Relaxed point defects in ScSbNi (F-43m)

Each is one defect in a periodic cell, named by the atoms that it adds and removes. Nearby atoms may have rearranged, and its site needn't be the most stable one. Unless it was free, the lattice is the bulk crystal's, which may come from another functional.

One interstitial H atom (HNi4Sb4Sc4), relaxed in r2SCAN+rVV10 with the lattice free:
13
Lattice="-0.0002 -0.0006 -6.0224 6.1238 -0.058 -6.0222 0.0573 -6.1247 -6.0229" pbc="T T T"
Ni 4.645 -4.631 -13.642
Sb 6.075 -3.028 -12.14
Ni 1.583 -4.602 -10.657
Ni 4.616 -1.569 -10.601
Sc 3.133 -6.152 -9.123
Sb 0.073 -6.112 -9.127
Sb 3.093 -3.092 -9.126
Ni 1.554 -1.54 -7.619
H 1.582 -4.603 -6.176
Sc 0.089 -6.097 -6.139
Sc 3.077 -3.109 -6.139
Sb 3.158 -0.11 -6.118
Sc 0.035 -3.052 -3.1
